Relaxed structures from a DFT study of an adlayer of acac on Al/Sc-terminated Al3Sc(111)

They can include metastable forms and reference structures, such as a clean host or a free molecule. Learned potentials proposed many of the starting structures, and made any amorphous part.

A slab (Al48C5H7O2Sc16), relaxed in rev-vdW-DF2 with the first 32 atoms held:
78
Lattice="11.5808 0 0 -5.7904 10.0292 0 0 0 27.5" pbc="T T F"
Sc 0 0 6
Al 2.895 0 6
Sc 5.79 0 6
Al 8.686 0 6
Al -1.448 2.507 6
Al 1.448 2.507 6
Al 4.343 2.507 6
Al 7.238 2.507 6
Sc -2.895 5.015 6
Al 0 5.015 6
Sc 2.895 5.015 6
Al 5.79 5.015 6
Al -4.343 7.522 6
Al -1.448 7.522 6
Al 1.448 7.522 6
Al 4.343 7.522 6
Al 1.448 0.836 8.364
Al 4.343 0.836 8.364
Al 7.238 0.836 8.364
Al 10.133 0.836 8.364
Sc 0 3.343 8.364
Al 2.895 3.343 8.364
Sc 5.79 3.343 8.364
Al 8.686 3.343 8.364
Al -1.448 5.85 8.364
Al 1.448 5.85 8.364
Al 4.343 5.85 8.364
Al 7.238 5.85 8.364
Sc -2.895 8.358 8.364
Al 0 8.358 8.364
Sc 2.895 8.358 8.364
Al 5.79 8.358 8.364
Sc 2.891 1.683 10.679
Sc 8.681 1.69 10.692
Al -1.459 4.173 10.713
Al 7.181 4.15 10.744
Al -2.915 6.709 10.744
Sc 5.8 6.689 10.7
Al -4.309 9.184 10.747
Al -0.002 1.744 10.768
Al 5.782 1.692 10.78
Al 1.445 4.186 10.762
Al 4.353 4.176 10.779
Al 2.901 6.714 10.81
Al -1.465 9.187 10.811
Al 1.464 9.198 10.801
Al 4.341 9.202 10.751
Sc 0.001 6.703 10.852
Sc 0.041 0.023 13.031
Sc 8.623 4.967 13.006
Al 2.872 0.037 13.116
Al 8.788 0.052 13.121
Al -0.126 4.86 13.073
Al 4.447 7.582 13.14
Al 1.448 2.505 13.19
Al 4.345 2.521 13.245
Al 7.198 2.52 13.22
Sc 2.879 5.035 13.178
Al 5.773 4.966 13.211
Al 7.234 7.505 13.232
Sc 0.021 10.008 13.176
Al 10.122 2.501 13.276
Al -1.644 7.49 13.328
Al 1.692 7.635 13.416
O 0.628 8.581 14.596
O 1.941 6.225 14.683
C -0.565 7.883 15.106
C 0.954 5.874 15.585
C -0.192 6.591 15.724
H -1.512 9.758 15.697
H 1.6 3.832 15.827
C -1.244 8.781 16.133
C 1.315 4.705 16.442
H -0.92 6.193 16.436
H -2.177 8.319 16.49
H -0.579 8.956 16.998
H 0.483 4.416 17.096
H 2.187 4.96 17.068

A slab (Al48C5H7O2Sc16), relaxed in rev-vdW-DF2 with the first 32 atoms held:
78
Lattice="11.5808 0 0 -5.7904 10.0292 0 0 0 27.5" pbc="T T F"
Sc 0 0 6
Al 2.895 0 6
Sc 5.79 0 6
Al 8.686 0 6
Al -1.448 2.507 6
Al 1.448 2.507 6
Al 4.343 2.507 6
Al 7.238 2.507 6
Sc -2.895 5.015 6
Al 0 5.015 6
Sc 2.895 5.015 6
Al 5.79 5.015 6
Al -4.343 7.522 6
Al -1.448 7.522 6
Al 1.448 7.522 6
Al 4.343 7.522 6
Al 1.448 0.836 8.364
Al 4.343 0.836 8.364
Al 7.238 0.836 8.364
Al 10.133 0.836 8.364
Sc 0 3.343 8.364
Al 2.895 3.343 8.364
Sc 5.79 3.343 8.364
Al 8.686 3.343 8.364
Al -1.448 5.85 8.364
Al 1.448 5.85 8.364
Al 4.343 5.85 8.364
Al 7.238 5.85 8.364
Sc -2.895 8.358 8.364
Al 0 8.358 8.364
Sc 2.895 8.358 8.364
Al 5.79 8.358 8.364
Al 0.006 1.688 10.736
Sc 2.88 1.669 10.702
Al 4.335 4.183 10.739
Sc -0.001 6.687 10.719
Sc 5.785 6.701 10.702
Al 4.331 9.181 10.736
Al 5.763 1.692 10.788
Sc 8.656 1.689 10.806
Al -1.44 4.181 10.755
Al 1.396 4.156 10.768
Al 7.207 4.192 10.788
Al -2.896 6.71 10.776
Al 2.889 6.742 10.768
Al -4.307 9.173 10.763
Al -1.469 9.182 10.776
Al 1.45 9.185 10.756
Sc 2.873 5.027 13.04
Sc -5.751 10.007 13.048
Sc 5.811 0.002 13.139
Al -1.285 2.487 13.084
Al 4.295 2.565 13.117
Al 5.717 5.027 13.117
Sc 8.694 4.996 13.139
Al 2.994 9.899 13.085
Al 0.012 5.001 13.246
Al -4.309 7.534 13.238
Al -1.452 7.525 13.249
Al 1.466 7.518 13.246
Al -2.888 9.994 13.238
Al 1.468 2.505 13.279
Al 7.176 2.543 13.279
Al 4.355 7.506 13.279
O 6.719 1.25 14.662
O 8.069 3.585 14.661
C 6.856 1.296 15.983
C 8.098 3.444 15.982
H -1.767 4.665 16.315
H 0.864 9.23 16.317
H 5.15 0.12 16.487
H 8.266 5.51 16.486
C 7.522 2.344 16.613
C 6.236 0.152 16.7
C 8.78 4.553 16.698
H 7.589 2.305 17.7
H 6.389 0.206 17.784
H 8.81 4.393 17.782

A slab (Al48C5H7O2Sc16), relaxed in rev-vdW-DF2 with the first 32 atoms held:
78
Lattice="11.5808 0 0 -5.7904 10.0292 0 0 0 27.5" pbc="T T F"
Sc 0 0 6
Al 2.895 0 6
Sc 5.79 0 6
Al 8.686 0 6
Al -1.448 2.507 6
Al 1.448 2.507 6
Al 4.343 2.507 6
Al 7.238 2.507 6
Sc -2.895 5.015 6
Al 0 5.015 6
Sc 2.895 5.015 6
Al 5.79 5.015 6
Al -4.343 7.522 6
Al -1.448 7.522 6
Al 1.448 7.522 6
Al 4.343 7.522 6
Al 1.448 0.836 8.364
Al 4.343 0.836 8.364
Al 7.238 0.836 8.364
Al 10.133 0.836 8.364
Sc 0 3.343 8.364
Al 2.895 3.343 8.364
Sc 5.79 3.343 8.364
Al 8.686 3.343 8.364
Al -1.448 5.85 8.364
Al 1.448 5.85 8.364
Al 4.343 5.85 8.364
Al 7.238 5.85 8.364
Sc -2.895 8.358 8.364
Al 0 8.358 8.364
Sc 2.895 8.358 8.364
Al 5.79 8.358 8.364
Sc 2.894 1.674 10.672
Sc 8.698 1.706 10.704
Al -1.46 4.186 10.7
Al -2.917 6.709 10.745
Sc 5.787 6.688 10.729
Al -4.32 9.175 10.74
Al 0.007 1.725 10.762
Al 5.793 1.684 10.788
Al 1.423 4.182 10.792
Al 4.359 4.163 10.775
Al 7.185 4.154 10.752
Sc -0.015 6.714 10.79
Al 2.898 6.692 10.779
Al -1.47 9.187 10.811
Al 1.467 9.202 10.802
Al 4.324 9.189 10.761
Sc 8.659 4.974 13.011
Sc -5.763 10.022 13.028
Al 2.864 0.008 13.097
Al 8.793 0.066 13.13
Al -0.077 4.956 13.088
Sc 2.901 4.985 13.134
Al 1.46 2.447 13.172
Al 4.356 2.51 13.233
Al 7.217 2.513 13.24
Al 4.37 7.531 13.226
Al 7.245 7.493 13.238
Sc 0.03 9.992 13.187
Al -1.388 2.535 13.272
Al 5.788 4.966 13.251
Al 1.616 7.555 13.256
Al -1.619 7.486 13.392
O 1.263 5.846 14.335
O 0.771 8.544 14.552
C -0.483 8.017 15.142
H 4.559 0.025 15.509
C 0.702 5.842 15.628
H 0.968 3.743 15.988
C -0.177 6.809 15.951
C -1.052 9.104 16.047
C 1.155 4.712 16.483
H -2.027 8.791 16.452
H 2.241 4.777 16.667
H -0.664 6.73 16.927
H -0.363 9.313 16.884
H 0.636 4.725 17.45

A slab (Al48C5H7O2Sc16), relaxed in rev-vdW-DF2 with the first 32 atoms held:
78
Lattice="11.5808 0 0 -5.7904 10.0292 0 0 0 27.5" pbc="T T F"
Sc 0 0 6
Al 2.895 0 6
Sc 5.79 0 6
Al 8.686 0 6
Al -1.448 2.507 6
Al 1.448 2.507 6
Al 4.343 2.507 6
Al 7.238 2.507 6
Sc -2.895 5.015 6
Al 0 5.015 6
Sc 2.895 5.015 6
Al 5.79 5.015 6
Al -4.343 7.522 6
Al -1.448 7.522 6
Al 1.448 7.522 6
Al 4.343 7.522 6
Al 1.448 0.836 8.364
Al 4.343 0.836 8.364
Al 7.238 0.836 8.364
Al 10.133 0.836 8.364
Sc 0 3.343 8.364
Al 2.895 3.343 8.364
Sc 5.79 3.343 8.364
Al 8.686 3.343 8.364
Al -1.448 5.85 8.364
Al 1.448 5.85 8.364
Al 4.343 5.85 8.364
Al 7.238 5.85 8.364
Sc -2.895 8.358 8.364
Al 0 8.358 8.364
Sc 2.895 8.358 8.364
Al 5.79 8.358 8.364
Sc 2.889 1.67 10.709
Al -1.454 4.161 10.726
Al 7.2 4.182 10.729
Al -2.897 6.725 10.748
Sc 5.806 6.701 10.698
Al -4.275 9.176 10.747
Al 4.376 9.2 10.706
Al -0.007 1.726 10.761
Al 5.781 1.679 10.782
Sc 8.671 1.665 10.751
Al 1.438 4.166 10.755
Al 4.37 4.163 10.785
Sc 0.016 6.681 10.783
Al 2.907 6.71 10.792
Al -1.431 9.198 10.77
Al 1.496 9.184 10.843
Sc 0.051 0.02 13.01
Sc 8.623 5.014 13.028
Al 7.128 2.669 13.098
Al -0.143 4.853 13.096
Sc 2.856 5.037 13.139
Al -1.587 7.51 13.134
Al 4.414 7.609 13.096
Al 8.839 0.002 13.238
Al 1.452 2.497 13.249
Al 4.33 2.541 13.245
Al 5.741 5.044 13.238
Al -2.913 10.014 13.21
Sc 0.061 10.016 13.221
Al 10.111 2.484 13.273
Al 1.287 7.5 13.304
Al -4.339 7.55 13.256
O 7.555 0.202 14.56
O 1.934 6.265 14.623
C 1.203 8.961 15.022
H -0.811 9.919 15.304
C 2.424 6.902 15.738
C -0.03 9.329 15.848
C 2.157 8.211 15.895
H 4.132 5.665 16.07
H -0.532 8.427 16.224
C 3.258 6.049 16.629
H 0.277 9.97 16.694
H 2.563 8.751 16.758
H 2.683 5.174 16.972
H 3.614 6.612 17.5

A slab (Al48C5H7O2Sc16), relaxed in rev-vdW-DF2 with the first 32 atoms held:
78
Lattice="11.5808 0 0 -5.7904 10.0292 0 0 0 27.5" pbc="T T F"
Sc 0 0 6
Al 2.895 0 6
Sc 5.79 0 6
Al 8.686 0 6
Al -1.448 2.507 6
Al 1.448 2.507 6
Al 4.343 2.507 6
Al 7.238 2.507 6
Sc -2.895 5.015 6
Al 0 5.015 6
Sc 2.895 5.015 6
Al 5.79 5.015 6
Al -4.343 7.522 6
Al -1.448 7.522 6
Al 1.448 7.522 6
Al 4.343 7.522 6
Al 1.448 0.836 8.364
Al 4.343 0.836 8.364
Al 7.238 0.836 8.364
Al 10.133 0.836 8.364
Sc 0 3.343 8.364
Al 2.895 3.343 8.364
Sc 5.79 3.343 8.364
Al 8.686 3.343 8.364
Al -1.448 5.85 8.364
Al 1.448 5.85 8.364
Al 4.343 5.85 8.364
Al 7.238 5.85 8.364
Sc -2.895 8.358 8.364
Al 0 8.358 8.364
Sc 2.895 8.358 8.364
Al 5.79 8.358 8.364
Sc 2.887 1.685 10.698
Sc 8.685 1.688 10.69
Al 4.385 4.142 10.746
Al 1.444 4.18 10.724
Al 2.901 6.699 10.725
Sc 5.765 6.683 10.714
Al -4.35 9.201 10.731
Al 4.311 9.193 10.735
Al -0.003 1.747 10.764
Al 5.792 1.668 10.79
Al -1.444 4.189 10.758
Al 7.215 4.163 10.776
Al -2.914 6.727 10.81
Sc -0.021 6.717 10.832
Al -1.473 9.205 10.783
Al 1.473 9.175 10.818
Sc 11.558 0.032 13.025
Sc 2.954 4.97 13.025
Al 2.808 0.011 13.12
Al 8.775 0.066 13.113
Al 0.126 4.88 13.075
Sc -2.895 5.026 13.15
Al 7.127 7.607 13.105
Al -1.426 2.53 13.232
Al 4.378 2.519 13.192
Al 7.231 2.503 13.229
Al 5.792 4.96 13.212
Al 1.596 7.424 13.243
Al 4.316 7.535 13.227
Sc -0.002 9.925 13.224
Al 1.469 2.489 13.283
Al -1.599 7.627 13.369
O 1.051 8.589 14.572
O -2.13 6.266 14.657
C -0.317 8.382 15.05
H 5.189 0.556 15.342
C -1.303 6.192 15.745
C -0.385 7.163 15.909
C -0.661 9.611 15.89
H -1.373 4.077 16.057
H -1.687 9.543 16.278
C -1.519 5.012 16.627
H 0.052 9.702 16.728
H 0.311 7.118 16.753
H -2.556 5.003 17.002
H -0.828 5.023 17.479

A slab (Al48C10H14O4Sc16), relaxed in rev-vdW-DF2 with the first 32 atoms held:
92
Lattice="11.5808 0 0 -5.7904 10.0292 0 0 0 27.5" pbc="T T F"
Sc 0 0 6
Al 2.895 0 6
Sc 5.79 0 6
Al 8.686 0 6
Al -1.448 2.507 6
Al 1.448 2.507 6
Al 4.343 2.507 6
Al 7.238 2.507 6
Sc -2.895 5.015 6
Al 0 5.015 6
Sc 2.895 5.015 6
Al 5.79 5.015 6
Al -4.343 7.522 6
Al -1.448 7.522 6
Al 1.448 7.522 6
Al 4.343 7.522 6
Al 1.448 0.836 8.364
Al 4.343 0.836 8.364
Al 7.238 0.836 8.364
Al 10.133 0.836 8.364
Sc 0 3.343 8.364
Al 2.895 3.343 8.364
Sc 5.79 3.343 8.364
Al 8.686 3.343 8.364
Al -1.448 5.85 8.364
Al 1.448 5.85 8.364
Al 4.343 5.85 8.364
Al 7.238 5.85 8.364
Sc -2.895 8.358 8.364
Al 0 8.358 8.364
Sc 2.895 8.358 8.364
Al 5.79 8.358 8.364
Sc 8.692 1.687 10.671
Al 4.329 4.196 10.743
Al 7.266 4.205 10.726
Sc 0.006 6.702 10.669
Al -4.357 9.211 10.742
Al -1.42 9.22 10.726
Al -0.022 1.681 10.754
Sc 2.901 1.714 10.818
Al 5.799 1.727 10.794
Al -1.427 4.182 10.757
Al 1.41 4.165 10.779
Al -2.887 6.743 10.794
Al 2.873 6.695 10.754
Sc 5.797 6.728 10.818
Al 1.469 9.196 10.758
Al 4.305 9.18 10.779
Al 5.788 4.947 12.948
Al -2.901 9.96 12.948
Al 8.645 0.01 13.091
Al 7.327 2.558 13.087
Sc 2.851 4.934 13.14
Al -0.041 5.026 13.089
Al -1.358 7.572 13.086
Sc 5.748 9.951 13.139
Sc 5.814 0.038 13.152
Al 10.111 2.5 13.216
Sc -2.871 5.053 13.152
Al 1.423 7.515 13.214
Al 1.235 2.485 13.274
Al 4.127 7.499 13.272
Al 4.546 2.574 13.386
Al -4.142 7.589 13.389
O 3.503 3.537 14.581
O 6.385 8.545 14.579
O 4.837 1.183 14.681
O 7.738 6.2 14.683
C 2.306 2.834 15.076
C 5.193 7.834 15.076
C 3.824 0.817 15.549
C 6.723 5.825 15.547
C 2.672 1.529 15.671
H 7.366 3.778 15.748
H 1.353 4.699 15.69
C 5.567 6.53 15.668
H -1.34 8.795 15.749
H 4.231 9.691 15.696
C 1.625 3.717 16.114
C 4.509 8.71 16.117
H 1.923 1.106 16.348
H 4.819 6.1 16.342
C 7.055 4.63 16.381
C -1.642 9.65 16.382
H 0.694 3.247 16.466
H 3.581 8.234 16.471
H 2.29 3.88 16.981
H 6.195 4.319 16.988
H 7.901 4.864 17.048
H 5.175 8.875 16.984
H -2.502 9.345 16.993
H -0.791 9.878 17.047

A slab (Al48C10H14O4Sc16), relaxed in rev-vdW-DF2 with the first 32 atoms held:
92
Lattice="11.5808 0 0 -5.7904 10.0292 0 0 0 27.5" pbc="T T F"
Sc 0 0 6
Al 2.895 0 6
Sc 5.79 0 6
Al 8.686 0 6
Al -1.448 2.507 6
Al 1.448 2.507 6
Al 4.343 2.507 6
Al 7.238 2.507 6
Sc -2.895 5.015 6
Al 0 5.015 6
Sc 2.895 5.015 6
Al 5.79 5.015 6
Al -4.343 7.522 6
Al -1.448 7.522 6
Al 1.448 7.522 6
Al 4.343 7.522 6
Al 1.448 0.836 8.364
Al 4.343 0.836 8.364
Al 7.238 0.836 8.364
Al 10.133 0.836 8.364
Sc 0 3.343 8.364
Al 2.895 3.343 8.364
Sc 5.79 3.343 8.364
Al 8.686 3.343 8.364
Al -1.448 5.85 8.364
Al 1.448 5.85 8.364
Al 4.343 5.85 8.364
Al 7.238 5.85 8.364
Sc -2.895 8.358 8.364
Al 0 8.358 8.364
Sc 2.895 8.358 8.364
Al 5.79 8.358 8.364
Sc 2.9 1.671 10.649
Al 5.771 1.651 10.734
Al -1.462 4.194 10.73
Al 7.214 4.168 10.748
Sc 5.805 6.682 10.7
Al -4.334 9.185 10.743
Al 0.012 1.714 10.792
Sc 8.707 1.71 10.824
Al 4.398 4.145 10.767
Al 1.465 4.19 10.754
Al -2.91 6.692 10.755
Sc -0.002 6.724 10.767
Al 2.921 6.689 10.752
Al -1.49 9.175 10.777
Al 1.46 9.198 10.791
Al 4.351 9.204 10.786
Al 0.032 5.005 12.985
Al 1.558 2.508 13.081
Al 7.036 2.478 13.056
Sc 8.689 4.948 13.137
Sc 2.947 4.998 13.112
Al 4.393 7.492 13.102
Al -2.947 10.026 13.062
Al 2.902 10.018 13.135
Sc 0.038 0.022 13.151
Al 4.327 2.5 13.214
Al 5.791 4.986 13.196
Al -4.326 7.498 13.241
Al 1.618 7.536 13.18
Sc -0.074 9.921 13.166
Al -1.589 7.498 13.287
Al -1.198 2.641 13.433
O 1.331 5.873 14.327
O 0.886 8.582 14.519
O 10.578 1.192 14.582
O 9.29 3.578 14.689
C -0.414 8.122 15.047
C 9.316 0.566 15.053
H 4.729 0.169 15.441
C 8.444 2.921 15.563
C 0.642 5.874 15.552
H 4.564 8.765 15.629
C 8.426 1.567 15.678
H 7.097 4.584 15.82
C -0.228 6.869 15.821
H 0.743 3.753 15.889
C -0.953 9.22 15.954
C 3.876 9.511 16.061
H -1.959 8.959 16.317
H 7.69 1.158 16.375
C 7.647 3.842 16.429
C 0.94 4.702 16.42
H 2.964 8.976 16.369
H 2.006 4.693 16.706
H -0.811 6.777 16.742
H -0.281 9.374 16.819
H 6.926 3.287 17.043
H 4.356 9.95 16.955
H 8.323 4.404 17.096
H 0.331 4.73 17.332

A slab (Al48C10H14O4Sc16), relaxed in rev-vdW-DF2 with the first 32 atoms held:
92
Lattice="11.5808 0 0 -5.7904 10.0292 0 0 0 27.5" pbc="T T F"
Sc 0 0 6
Al 2.895 0 6
Sc 5.79 0 6
Al 8.686 0 6
Al -1.448 2.507 6
Al 1.448 2.507 6
Al 4.343 2.507 6
Al 7.238 2.507 6
Sc -2.895 5.015 6
Al 0 5.015 6
Sc 2.895 5.015 6
Al 5.79 5.015 6
Al -4.343 7.522 6
Al -1.448 7.522 6
Al 1.448 7.522 6
Al 4.343 7.522 6
Al 1.448 0.836 8.364
Al 4.343 0.836 8.364
Al 7.238 0.836 8.364
Al 10.133 0.836 8.364
Sc 0 3.343 8.364
Al 2.895 3.343 8.364
Sc 5.79 3.343 8.364
Al 8.686 3.343 8.364
Al -1.448 5.85 8.364
Al 1.448 5.85 8.364
Al 4.343 5.85 8.364
Al 7.238 5.85 8.364
Sc -2.895 8.358 8.364
Al 0 8.358 8.364
Sc 2.895 8.358 8.364
Al 5.79 8.358 8.364
Sc 2.898 1.678 10.656
Al 5.765 1.655 10.73
Al -1.469 4.191 10.725
Al 1.482 4.192 10.73
Al 7.212 4.167 10.746
Sc 5.812 6.686 10.687
Al -4.324 9.192 10.743
Al 0.007 1.728 10.796
Sc 8.695 1.698 10.82
Al 4.392 4.153 10.772
Al -2.909 6.696 10.754
Sc 0.011 6.722 10.809
Al 2.921 6.701 10.773
Al -1.484 9.177 10.774
Al 1.459 9.193 10.798
Al 4.365 9.213 10.769
Al -0.015 4.923 12.919
Al 7.026 2.481 13.047
Sc 0.05 0.031 13.148
Al 2.848 0.011 13.068
Al 1.538 2.538 13.094
Sc 8.663 4.941 13.14
Al 4.432 7.534 13.061
Al 2.908 10.001 13.131
Al 4.316 2.503 13.23
Sc 2.927 5.024 13.156
Al 5.778 4.987 13.171
Al -4.332 7.504 13.237
Sc -0.079 9.93 13.16
Al -1.605 7.501 13.265
Al 1.65 7.545 13.294
Al -1.27 2.593 13.399
O 10.544 1.166 14.57
O 1.814 6.118 14.608
O 0.803 8.615 14.559
O 9.279 3.571 14.677
C -0.465 8.046 15.036
C 9.276 0.557 15.058
C 0.826 5.895 15.543
C 8.43 2.925 15.559
H 4.494 8.739 15.624
H -1.244 10.024 15.576
C 8.401 1.572 15.681
C -0.236 6.731 15.682
H 1.195 3.788 15.778
H 7.093 4.598 15.807
C -1.084 9.025 16.025
C 3.827 9.499 16.065
H 7.661 1.172 16.381
C 7.641 3.858 16.42
C 1.058 4.692 16.398
H -0.997 6.43 16.408
H -2.073 8.669 16.353
H 2.908 8.985 16.386
H -0.432 9.148 16.909
H 6.918 3.313 17.041
H 1.981 4.824 16.987
H 4.329 9.93 16.951
H 8.322 4.421 17.081
H 0.218 4.525 17.084

A slab (Al48C10H14O4Sc16), relaxed in rev-vdW-DF2 with the first 32 atoms held:
92
Lattice="11.5808 0 0 -5.7904 10.0292 0 0 0 27.5" pbc="T T F"
Sc 0 0 6
Al 2.895 0 6
Sc 5.79 0 6
Al 8.686 0 6
Al -1.448 2.507 6
Al 1.448 2.507 6
Al 4.343 2.507 6
Al 7.238 2.507 6
Sc -2.895 5.015 6
Al 0 5.015 6
Sc 2.895 5.015 6
Al 5.79 5.015 6
Al -4.343 7.522 6
Al -1.448 7.522 6
Al 1.448 7.522 6
Al 4.343 7.522 6
Al 1.448 0.836 8.364
Al 4.343 0.836 8.364
Al 7.238 0.836 8.364
Al 10.133 0.836 8.364
Sc 0 3.343 8.364
Al 2.895 3.343 8.364
Sc 5.79 3.343 8.364
Al 8.686 3.343 8.364
Al -1.448 5.85 8.364
Al 1.448 5.85 8.364
Al 4.343 5.85 8.364
Al 7.238 5.85 8.364
Sc -2.895 8.358 8.364
Al 0 8.358 8.364
Sc 2.895 8.358 8.364
Al 5.79 8.358 8.364
Sc 8.691 1.682 10.656
Al 4.325 4.205 10.734
Sc 0.003 6.7 10.698
Al -1.427 9.21 10.729
Al 1.457 9.194 10.747
Al -0.017 1.666 10.765
Sc 2.914 1.727 10.819
Al 5.801 1.722 10.796
Al -1.414 4.17 10.759
Al 1.414 4.167 10.788
Al 7.252 4.203 10.752
Al -2.883 6.72 10.768
Al 2.874 6.696 10.75
Sc 5.782 6.732 10.773
Al -4.349 9.21 10.754
Al 4.297 9.18 10.781
Al -2.883 9.98 12.946
Al 5.822 5.008 12.989
Al 8.624 -0.001 13.064
Al 7.349 2.519 13.076
Sc -2.851 5.01 13.11
Al -0.017 5.023 13.132
Sc 2.899 4.961 13.134
Al -1.413 7.531 13.149
Sc 5.803 0.025 13.151
Al 10.116 2.493 13.195
Al -4.171 7.546 13.224
Al 1.449 7.515 13.234
Sc 5.73 9.905 13.171
Al 1.237 2.47 13.277
Al 4.188 7.504 13.287
Al 4.603 2.62 13.433
O 7.132 5.881 14.347
O 3.446 3.507 14.574
O -4.947 8.569 14.554
O 4.888 1.21 14.699
C 2.283 2.759 15.083
C 5.337 8.092 15.063
H 10.461 0.124 15.476
C 3.874 0.796 15.545
C 6.414 5.851 15.553
C 2.696 1.464 15.665
H 1.281 4.586 15.724
H -1.198 8.802 15.745
C 5.52 6.828 15.818
H 6.581 3.73 15.863
C 4.779 9.172 15.981
C 1.59 3.612 16.138
H 1.961 1.006 16.333
H 3.771 8.897 16.33
C 6.718 4.676 16.416
C -1.554 9.637 16.377
H 0.681 3.107 16.503
H 7.771 4.705 16.747
H 4.912 6.707 16.718
H 5.44 9.318 16.856
H 2.263 3.792 16.997
H -2.413 9.287 16.964
H -0.731 9.899 17.062
H 6.069 4.668 17.301

A slab (Al48C15H21O6Sc16), relaxed in rev-vdW-DF2 with the first 32 atoms held:
106
Lattice="11.5808 0 0 -5.7904 10.0292 0 0 0 27.5" pbc="T T F"
Sc 0 0 6
Al 2.895 0 6
Sc 5.79 0 6
Al 8.686 0 6
Al -1.448 2.507 6
Al 1.448 2.507 6
Al 4.343 2.507 6
Al 7.238 2.507 6
Sc -2.895 5.015 6
Al 0 5.015 6
Sc 2.895 5.015 6
Al 5.79 5.015 6
Al -4.343 7.522 6
Al -1.448 7.522 6
Al 1.448 7.522 6
Al 4.343 7.522 6
Al 1.448 0.836 8.364
Al 4.343 0.836 8.364
Al 7.238 0.836 8.364
Al 10.133 0.836 8.364
Sc 0 3.343 8.364
Al 2.895 3.343 8.364
Sc 5.79 3.343 8.364
Al 8.686 3.343 8.364
Al -1.448 5.85 8.364
Al 1.448 5.85 8.364
Al 4.343 5.85 8.364
Al 7.238 5.85 8.364
Sc -2.895 8.358 8.364
Al 0 8.358 8.364
Sc 2.895 8.358 8.364
Al 5.79 8.358 8.364
Al 0.006 1.644 10.71
Al 5.765 1.654 10.707
Sc 8.684 1.718 10.694
Al 1.488 4.179 10.721
Al 7.296 4.21 10.702
Al 2.867 6.659 10.703
Sc 5.724 6.674 10.728
Al -1.452 9.172 10.695
Al 1.464 9.189 10.734
Al 4.41 4.127 10.821
Al -1.343 4.154 10.844
Al -2.883 6.657 10.756
Sc -0.013 6.695 10.815
Al -4.355 9.153 10.756
Al 4.295 9.213 10.781
Sc 2.886 1.628 10.867
Al 7.096 2.56 12.923
Al 7.28 7.387 12.916
Al 1.291 2.625 13.032
Sc 5.71 0.003 13.069
Al 8.55 0.088 13.088
Al 10.152 2.397 13.101
Al 1.514 7.587 13.127
Al 4.168 7.657 13.065
Sc -2.771 4.988 13.248
Sc 3.073 5.003 13.17
Al 5.964 5.032 13.185
Al -2.976 9.834 13.162
Sc 5.772 9.987 13.182
Al 4.213 2.434 13.329
Al 0.259 5.078 13.341
Al -1.554 7.575 13.284
O 9.377 3.358 14.531
O 4.725 5.166 14.568
O -1.821 6.285 14.65
O 4.959 8.569 14.578
O 1.572 0.005 14.692
O 4.838 1.172 14.67
C 4.204 3.868 15.007
C -0.593 5.669 15.21
H 2.188 4.766 15.329
H 0.396 7.623 15.452
C 5.406 1.815 15.735
C -1.596 3.423 15.766
C 5.195 3.14 15.862
C 2.96 4.151 15.851
C 5.156 8.387 15.881
C -4.171 9.491 15.916
H 7.092 0.541 16.027
C 0.116 6.734 16.042
H 10.053 1.306 16.093
H 2.46 3.213 16.131
C -0.865 4.505 16.085
H 3.717 6.835 16.096
H -2.072 9.2 16.105
H 1.032 6.333 16.503
C 6.333 8.816 16.492
C 6.249 0.955 16.612
C 9.77 2.228 16.634
C 4.034 7.749 16.621
H 3.161 8.429 16.634
H 3.148 0.725 16.736
H 5.657 3.702 16.683
C -2.897 9.683 16.661
H 3.234 4.707 16.767
H 8.709 2.127 16.906
H -0.56 7.072 16.852
H 5.67 0.099 16.992
H -0.375 4.497 17.064
H 6.642 1.523 17.466
H 6.445 8.553 17.545
H -1.212 2.298 17.552
H 4.313 7.507 17.654
H -2.95 9.246 17.666
